Relaxed structures from a DFT study of Cu at the Σ11 (113)[1-10] symmetric tilt grain boundary in fcc Rh

They can include metastable forms and reference structures, such as a clean host or a free molecule. Learned potentials proposed many of the starting structures, and made any amorphous part.

A slab (CuRh168), relaxed in r2SCAN with the first 21 atoms held:
169
Lattice="9.4061 4.4566 0 0 8.9132 0 0 0 39.15" pbc="T T F"
Rh 1.341 5.662 18.885
Rh 4.028 5.662 18.885
Rh 6.716 5.662 18.885
Rh 9.403 5.662 18.885
Rh 2.685 10.119 18.885
Rh 5.372 10.119 18.885
Rh 8.059 10.119 18.885
Rh 1.341 3.236 20.149
Rh 4.028 3.236 20.149
Rh 6.716 3.236 20.149
Rh 2.685 7.693 20.149
Rh 5.372 7.693 20.149
Rh 8.059 7.693 20.149
Rh 9.403 12.149 20.149
Rh 1.341 5.663 21.413
Rh 4.028 5.664 21.413
Rh 6.716 5.664 21.413
Rh 9.403 5.664 21.413
Rh 2.685 10.12 21.413
Rh 5.372 10.12 21.413
Rh 8.059 10.12 21.413
Cu 2.683 3.73 5.456
Rh 1.341 5.706 6.461
Rh 4.026 5.706 6.461
Rh 6.713 5.695 6.471
Rh 9.395 5.694 6.467
Rh 2.683 10.174 6.452
Rh 5.379 10.15 6.466
Rh 8.06 10.152 6.471
Rh 6.734 3.253 7.441
Rh 2.684 7.72 7.433
Rh 5.372 7.711 7.437
Rh 8.042 7.71 7.442
Rh 9.404 12.168 7.438
Rh 1.296 3.244 7.472
Rh 4.073 3.244 7.472
Rh 1.34 0.791 8.641
Rh 2.684 5.247 8.642
Rh 5.375 5.248 8.646
Rh 8.058 5.251 8.645
Rh 4.028 9.704 8.641
Rh 6.716 9.708 8.645
Rh 9.399 9.705 8.646
Rh 2.684 2.833 9.784
Rh 5.371 2.836 9.775
Rh 1.34 7.292 9.77
Rh 4.027 7.292 9.771
Rh 6.714 7.293 9.777
Rh 9.403 7.293 9.775
Rh 8.059 11.75 9.777
Rh 1.343 4.864 10.91
Rh 4.026 4.865 10.91
Rh 6.713 4.864 10.916
Rh 9.402 4.865 10.911
Rh 2.685 9.321 10.91
Rh 5.373 9.321 10.911
Rh 8.061 9.32 10.917
Rh 1.336 2.434 12.055
Rh 4.03 2.434 12.055
Rh 2.683 6.891 12.051
Rh 5.369 6.89 12.051
Rh 8.053 6.888 12.058
Rh 6.719 11.345 12.058
Rh 9.403 11.346 12.051
Rh 2.683 4.459 13.216
Rh 5.371 4.458 13.217
Rh 8.058 4.458 13.213
Rh 1.34 8.914 13.215
Rh 4.026 8.914 13.215
Rh 6.714 8.915 13.213
Rh 9.402 8.915 13.217
Rh 2.683 2.026 14.35
Rh 1.34 6.483 14.351
Rh 4.026 6.483 14.352
Rh 6.712 6.482 14.354
Rh 9.402 6.482 14.351
Rh 5.37 10.939 14.351
Rh 8.06 10.938 14.354
Rh 1.34 4.048 15.504
Rh 4.027 4.048 15.504
Rh 6.715 4.047 15.505
Rh 2.684 8.505 15.504
Rh 5.37 8.505 15.504
Rh 8.058 8.504 15.505
Rh 9.403 12.962 15.504
Rh 1.34 1.624 16.642
Rh 2.683 6.08 16.642
Rh 5.372 6.081 16.641
Rh 8.059 6.08 16.642
Rh 4.027 10.537 16.641
Rh 6.715 10.536 16.642
Rh 9.401 10.537 16.641
Rh 2.684 3.644 17.822
Rh 5.371 3.644 17.822
Rh 1.34 8.1 17.822
Rh 4.027 8.1 17.822
Rh 6.715 8.1 17.821
Rh 9.403 8.101 17.822
Rh 8.058 12.557 17.821
Rh 2.683 3.645 22.474
Rh 5.371 3.645 22.473
Rh 1.34 8.102 22.473
Rh 4.027 8.102 22.474
Rh 6.714 8.102 22.474
Rh 9.402 8.102 22.473
Rh 8.058 12.559 22.474
Rh 1.34 1.626 23.656
Rh 2.683 6.082 23.656
Rh 5.371 6.082 23.656
Rh 8.058 6.082 23.656
Rh 4.027 10.539 23.656
Rh 6.715 10.539 23.656
Rh 9.402 10.539 23.655
Rh 1.34 4.052 24.798
Rh 4.027 4.052 24.798
Rh 6.715 4.052 24.798
Rh 2.683 8.509 24.798
Rh 5.371 8.509 24.798
Rh 8.059 8.509 24.798
Rh 9.402 12.965 24.798
Rh 2.683 2.028 25.936
Rh 1.339 6.484 25.936
Rh 4.027 6.484 25.936
Rh 6.714 6.484 25.936
Rh 9.402 6.484 25.936
Rh 5.37 10.941 25.936
Rh 8.058 10.941 25.936
Rh 2.683 4.46 27.097
Rh 5.371 4.46 27.097
Rh 8.058 4.46 27.097
Rh 1.34 8.917 27.097
Rh 4.027 8.916 27.097
Rh 6.714 8.916 27.097
Rh 9.402 8.916 27.097
Rh 1.34 2.435 28.241
Rh 4.028 2.435 28.241
Rh 2.684 6.892 28.241
Rh 5.372 6.892 28.241
Rh 8.059 6.892 28.241
Rh 6.715 11.348 28.241
Rh 9.403 11.348 28.241
Rh 1.34 4.863 29.372
Rh 4.028 4.863 29.372
Rh 6.715 4.863 29.372
Rh 9.402 4.863 29.372
Rh 2.684 9.32 29.372
Rh 5.371 9.32 29.372
Rh 8.059 9.32 29.372
Rh 2.684 2.818 30.505
Rh 5.371 2.818 30.506
Rh 1.34 7.275 30.506
Rh 4.028 7.275 30.506
Rh 6.715 7.275 30.505
Rh 9.402 7.275 30.505
Rh 8.059 11.731 30.506
Rh 1.341 0.825 31.71
Rh 2.685 5.282 31.71
Rh 5.372 5.282 31.71
Rh 8.06 5.282 31.71
Rh 4.029 9.738 31.71
Rh 6.716 9.738 31.71
Rh 9.403 9.738 31.71
Rh 1.339 3.271 32.674
Rh 4.027 3.271 32.674
Rh 6.714 3.271 32.674
Rh 2.683 7.728 32.674
Rh 5.371 7.728 32.674
Rh 8.058 7.728 32.674
Rh 9.402 12.185 32.674

A slab (CuRh167), relaxed in r2SCAN with the first 21 atoms held:
168
Lattice="9.4061 4.4566 0 0 8.9132 0 0 0 39.15" pbc="T T F"
Rh 1.341 5.662 18.885
Rh 4.028 5.662 18.885
Rh 6.716 5.662 18.885
Rh 9.403 5.662 18.885
Rh 2.685 10.119 18.885
Rh 5.372 10.119 18.885
Rh 8.059 10.119 18.885
Rh 1.341 3.236 20.149
Rh 4.028 3.236 20.149
Rh 6.716 3.236 20.149
Rh 2.685 7.693 20.149
Rh 5.372 7.693 20.149
Rh 8.059 7.693 20.149
Rh 9.403 12.149 20.149
Rh 1.341 5.663 21.413
Rh 4.028 5.664 21.413
Rh 6.716 5.664 21.413
Rh 9.403 5.664 21.413
Rh 2.685 10.12 21.413
Rh 5.372 10.12 21.413
Rh 8.059 10.12 21.413
Rh 0.042 1.257 6.485
Rh 2.637 1.257 6.484
Rh 1.339 5.739 6.48
Rh 4.021 5.703 6.487
Rh 6.723 5.7 6.476
Rh 5.362 10.157 6.476
Rh 8.064 10.159 6.487
Rh 4.018 3.248 7.445
Cu 1.341 3.291 7.439
Rh 6.705 3.256 7.442
Rh 2.7 7.721 7.435
Rh 5.383 7.713 7.441
Rh 8.07 7.704 7.445
Rh 9.387 12.177 7.436
Rh 2.682 5.245 8.638
Rh 5.374 5.247 8.647
Rh 8.068 5.251 8.649
Rh 4.018 9.708 8.649
Rh 6.712 9.703 8.646
Rh 9.404 9.701 8.638
Rh 1.34 0.813 8.656
Rh 0.001 2.838 9.78
Rh 2.679 2.838 9.78
Rh 5.367 2.836 9.78
Rh 1.34 7.303 9.768
Rh 4.024 7.289 9.774
Rh 6.719 7.292 9.78
Rh 8.063 11.746 9.775
Rh 1.34 4.869 10.9
Rh 4.029 4.863 10.909
Rh 6.717 4.86 10.909
Rh 9.402 4.866 10.918
Rh 2.685 9.322 10.917
Rh 5.369 9.317 10.909
Rh 8.058 9.319 10.91
Rh 1.34 2.434 12.051
Rh 4.033 2.431 12.06
Rh 2.682 6.888 12.051
Rh 5.368 6.89 12.052
Rh 8.053 6.887 12.06
Rh 6.718 11.347 12.052
Rh 9.403 11.344 12.051
Rh 2.683 4.456 13.214
Rh 5.372 4.459 13.216
Rh 8.059 4.455 13.221
Rh 1.339 8.915 13.216
Rh 4.026 8.911 13.221
Rh 6.712 8.916 13.216
Rh 9.401 8.913 13.215
Rh 1.339 6.482 14.349
Rh 6.717 6.485 14.346
Rh 5.368 10.941 14.346
Rh 2.682 2.025 14.353
Rh 4.027 6.481 14.35
Rh 9.403 6.481 14.353
Rh 8.058 10.938 14.35
Rh 1.34 4.048 15.504
Rh 4.026 4.049 15.504
Rh 6.714 4.049 15.504
Rh 2.683 8.504 15.506
Rh 5.371 8.505 15.504
Rh 8.059 8.505 15.504
Rh 9.402 12.961 15.505
Rh 1.34 1.623 16.644
Rh 2.684 6.08 16.641
Rh 5.372 6.08 16.64
Rh 8.058 6.08 16.642
Rh 4.028 10.536 16.642
Rh 6.714 10.537 16.64
Rh 9.402 10.536 16.641
Rh 2.684 3.644 17.822
Rh 5.371 3.644 17.819
Rh 1.34 8.1 17.821
Rh 4.028 8.1 17.821
Rh 6.715 8.101 17.819
Rh 9.402 8.101 17.822
Rh 8.058 12.556 17.821
Rh 2.683 3.645 22.474
Rh 5.37 3.645 22.473
Rh 1.34 8.102 22.473
Rh 4.027 8.102 22.474
Rh 6.715 8.102 22.474
Rh 9.402 8.102 22.474
Rh 8.058 12.559 22.474
Rh 1.34 1.626 23.656
Rh 2.683 6.083 23.656
Rh 5.371 6.082 23.655
Rh 8.059 6.082 23.656
Rh 4.027 10.539 23.656
Rh 6.715 10.539 23.655
Rh 9.402 10.539 23.655
Rh 1.34 4.052 24.798
Rh 4.027 4.052 24.798
Rh 6.715 4.052 24.797
Rh 2.683 8.509 24.798
Rh 5.371 8.509 24.798
Rh 8.059 8.509 24.798
Rh 9.402 12.965 24.798
Rh 2.683 2.028 25.936
Rh 1.339 6.484 25.936
Rh 4.027 6.484 25.936
Rh 6.714 6.484 25.936
Rh 9.402 6.484 25.936
Rh 5.37 10.941 25.936
Rh 8.058 10.941 25.936
Rh 2.683 4.46 27.097
Rh 5.371 4.46 27.097
Rh 8.058 4.46 27.097
Rh 1.339 8.917 27.097
Rh 4.027 8.917 27.097
Rh 6.714 8.917 27.097
Rh 9.402 8.917 27.097
Rh 1.34 2.435 28.241
Rh 4.028 2.435 28.241
Rh 2.684 6.892 28.241
Rh 5.372 6.892 28.241
Rh 8.059 6.892 28.241
Rh 6.715 11.348 28.241
Rh 9.403 11.348 28.241
Rh 1.34 4.863 29.372
Rh 4.028 4.863 29.372
Rh 6.715 4.863 29.372
Rh 9.402 4.863 29.372
Rh 2.684 9.32 29.372
Rh 5.371 9.32 29.372
Rh 8.059 9.32 29.372
Rh 2.684 2.818 30.506
Rh 5.371 2.818 30.506
Rh 1.34 7.275 30.506
Rh 4.027 7.275 30.506
Rh 6.715 7.275 30.506
Rh 9.402 7.275 30.506
Rh 8.059 11.731 30.506
Rh 1.341 0.825 31.711
Rh 2.685 5.282 31.711
Rh 5.372 5.282 31.711
Rh 8.06 5.282 31.711
Rh 4.029 9.739 31.711
Rh 6.716 9.738 31.711
Rh 9.403 9.739 31.711
Rh 1.339 3.271 32.674
Rh 4.027 3.271 32.674
Rh 6.714 3.271 32.674
Rh 2.683 7.728 32.674
Rh 5.37 7.728 32.674
Rh 8.058 7.728 32.674
Rh 9.402 12.185 32.674
